Relaxed crystal structures

CuTaF8 (Immm), relaxed in r2SCAN+rVV10:
{"group": "Immm", "cell": {"a": 5.173, "b": 6.549, "c": 7.541}, "sites": [["Cu", "2a", 0, 0, 0], ["Ta", "2d", 0.5, 0, 0.5], ["F", "8m", 0.258, 0, 0.3115], ["F", "8n", 0.2183, 0.2059, 0]]}

CuTaF8 (P-1), relaxed in r2SCAN+rVV10:
{"group": "P-1", "cell": {"a": 5.017, "b": 4.959, "c": 10.907, "alpha": 89.7, "beta": 104.46, "gamma": 90.55}, "sites": [["Cu", "1a", 0, 0, 0], ["Cu", "1e", 0.5, 0.5, 0], ["Ta", "2i", 0.4023, 0.2517, 0.3166], ["F", "2i", 0.1639, 0.3151, 0.956], ["F", "2i", 0.6688, 0.1837, 0.9681], ["F", "2i", 0.0904, 0.1074, 0.1707], ["F", "2i", 0.5519, 0.3992, 0.1705], ["F", "2i", 0.6922, 0.4135, 0.4302], ["F", "2i", 0.2332, 0.0876, 0.429], ["F", "2i", 0.1811, 0.5581, 0.288], ["F", "2i", 0.5968, 0.9488, 0.2879]]}

CuTaF8 (C2/m), relaxed in r2SCAN+rVV10:
{"group": "C2/m", "cell": {"a": 5.656, "b": 7.7, "c": 5.575, "beta": 93.11}, "sites": [["Cu", "2a", 0, 0, 0], ["Ta", "2d", 0, 0.5, 0.5], ["F", "4g", 0, 0.2224, 0], ["F", "4h", 0, 0.2571, 0.5], ["F", "4i", 0.2475, 0, 0.2488], ["F", "4i", 0.2723, 0, 0.7398]]}

CuTaF8 (P-1), no spin, relaxed in r2SCAN+rVV10:
{"group": "P-1", "cell": {"a": 10.659, "b": 5.335, "c": 5.351, "alpha": 59.68, "beta": 91.29, "gamma": 87.39}, "sites": [["Ta", "2i", 0.1737, 0.0736, 0.7203], ["Cu", "2i", 0.424, 0.5498, 0.7245], ["F", "2i", 0.2799, 0.4054, 0.6822], ["F", "2i", 0.3335, 0.8641, 0.6889], ["F", "2i", 0.0326, 0.2587, 0.7608], ["F", "2i", 0.0879, 0.776, 0.7343], ["F", "2i", 0.5117, 0.2558, 0.7518], ["F", "2i", 0.5618, 0.6846, 0.7743], ["F", "2i", 0.2319, 0.9001, 0.1071], ["F", "2i", 0.1777, 0.2947, 0.3179]]}

CuTaF8 (P21/m), relaxed in r2SCAN+rVV10:
{"group": "P2_1/m", "cell": {"a": 4.992, "b": 6.911, "c": 8.464, "beta": 102.52}, "sites": [["Cu", "2a", 0, 0, 0], ["Ta", "2e", 0.6, 0.25, 0.2835], ["F", "2e", 0.9521, 0.25, 0.9123], ["F", "4f", 0.8436, 0.074, 0.1735], ["F", "4f", 0.3528, 0.0634, 0.1194], ["F", "2e", 0.2802, 0.25, 0.3611], ["F", "4f", 0.7282, 0.0621, 0.4346]]}

CuTaF8 (P21/c), relaxed in r2SCAN+rVV10:
{"group": "P2_1/c", "cell": {"a": 5.013, "b": 4.954, "c": 20.851, "beta": 91.17}, "sites": [["Cu", "2a", 0, 0, 0], ["Cu", "2d", 0.5, 0.5, 0], ["Ta", "4e", 0.2438, 0.2537, 0.1603], ["F", "4e", 0.186, 0.3148, 0.9778], ["F", "4e", 0.6841, 0.1828, 0.9832], ["F", "4e", 0.0042, 0.1109, 0.0864], ["F", "4e", 0.4669, 0.398, 0.0863], ["F", "4e", 0.4811, 0.4134, 0.217], ["F", "4e", 0.0144, 0.0939, 0.2166], ["F", "4e", 0.0377, 0.5626, 0.1454], ["F", "4e", 0.4518, 0.9481, 0.1453]]}

CuTaF8 (P2/c), relaxed in r2SCAN+rVV10:
{"group": "P2/c", "cell": {"a": 4.879, "b": 11.148, "c": 4.906, "beta": 111.9}, "sites": [["Cu", "2e", 0, 0.0691, 0.25], ["Ta", "2f", 0.5, 0.6785, 0.25], ["F", "4g", 0.2238, 0.0521, 0.0079], ["F", "4g", 0.2513, 0.185, 0.4981], ["F", "4g", 0.2534, 0.4318, 0.4996], ["F", "4g", 0.2694, 0.2966, 0.9763]]}

CuTaF8 (P21212), relaxed in r2SCAN+rVV10:
{"group": "P2_12_12", "cell": {"a": 4.497, "b": 4.713, "c": 11.12}, "sites": [["Cu", "2a", 0, 0, 0.0594], ["Ta", "2b", 0.5, 0, 0.3226], ["F", "4c", 0.2497, 0.3249, 0.0547], ["F", "4c", 0.2479, 0.847, 0.1812], ["F", "4c", 0.7514, 0.1721, 0.4303], ["F", "4c", 0.2653, 0.3206, 0.2969]]}

CuTaF8 (P21/c), relaxed in r2SCAN+rVV10:
{"group": "P2_1/c", "cell": {"a": 11.126, "b": 4.586, "c": 9.574, "beta": 89.12}, "sites": [["Cu", "4e", 0.0633, -0.0013, 0.1323], ["Ta", "4e", 0.3236, 0.504, 0.1308], ["F", "4e", 0.0487, 0.2294, 0.2945], ["F", "4e", 0.0598, 0.7949, 0.9592], ["F", "4e", 0.1796, 0.2639, 0.0604], ["F", "4e", 0.186, 0.7628, 0.2065], ["F", "4e", 0.4324, 0.7537, 0.2098], ["F", "4e", 0.4302, 0.2525, 0.0453], ["F", "4e", 0.296, 0.282, 0.2913], ["F", "4e", 0.2979, 0.7242, 0.97]]}

CuTaF8 (Cmcm), relaxed in r2SCAN+rVV10:
{"group": "Cmcm", "cell": {"a": 7.622, "b": 12.186, "c": 5.761}, "sites": [["Cu", "4a", 0, 0, 0], ["Ta", "4c", 0, 0.2816, 0.25], ["F", "8g", 0.1626, 0.9948, 0.25], ["F", "8f", 0, 0.1534, 0.0169], ["F", "8f", 0, 0.3806, 0.0101], ["F", "8g", 0.2411, 0.254, 0.25]]}

CuTaF8 (P2/c), relaxed in r2SCAN+rVV10:
{"group": "P2/c", "cell": {"a": 4.603, "b": 11.185, "c": 4.909, "beta": 90.21}, "sites": [["Cu", "2e", 0, 0.0678, 0.25], ["Ta", "2f", 0.5, 0.3241, 0.25], ["F", "4g", 0.7802, 0.0529, 0.9244], ["F", "4g", 0.252, 0.1848, 0.1033], ["F", "4g", 0.7451, 0.4317, 0.416], ["F", "4g", 0.2742, 0.2972, 0.5594]]}

CuTaF8 (C2221), relaxed in r2SCAN+rVV10:
{"group": "C222_1", "cell": {"a": 5.12, "b": 20.654, "c": 5.033}, "sites": [["Cu", "4a", 0.2493, 0, 0], ["Ta", "4b", 0, 0.8398, 0.25], ["F", "4b", 0, 0.0231, 0.25], ["F", "4b", 0, 0.5233, 0.25], ["F", "8c", 0.1927, 0.1445, 0.4416], ["F", "8c", 0.2308, 0.2176, 0.9013], ["F", "8c", 0.2386, 0.0862, 0.8797]]}

CuTaF8 (P21), relaxed in r2SCAN+rVV10:
{"group": "P2_1", "cell": {"a": 4.991, "b": 4.961, "c": 10.652, "beta": 102.26}, "sites": [["Cu", "2a", 0.2489, 0, 0.0003], ["Ta", "2a", 0.166, 0.7454, 0.3201], ["F", "2a", 0.9532, 0.1834, 0.0401], ["F", "2a", 0.4551, 0.3153, 0.0397], ["F", "2a", 0.3529, 0.4358, 0.2871], ["F", "2a", 0.9465, 0.0535, 0.2928], ["F", "2a", 0.4545, 0.8991, 0.4338], ["F", "2a", 0.9849, 0.5847, 0.4336], ["F", "2a", 0.3387, 0.8902, 0.1734], ["F", "2a", 0.8613, 0.6093, 0.1723]]}
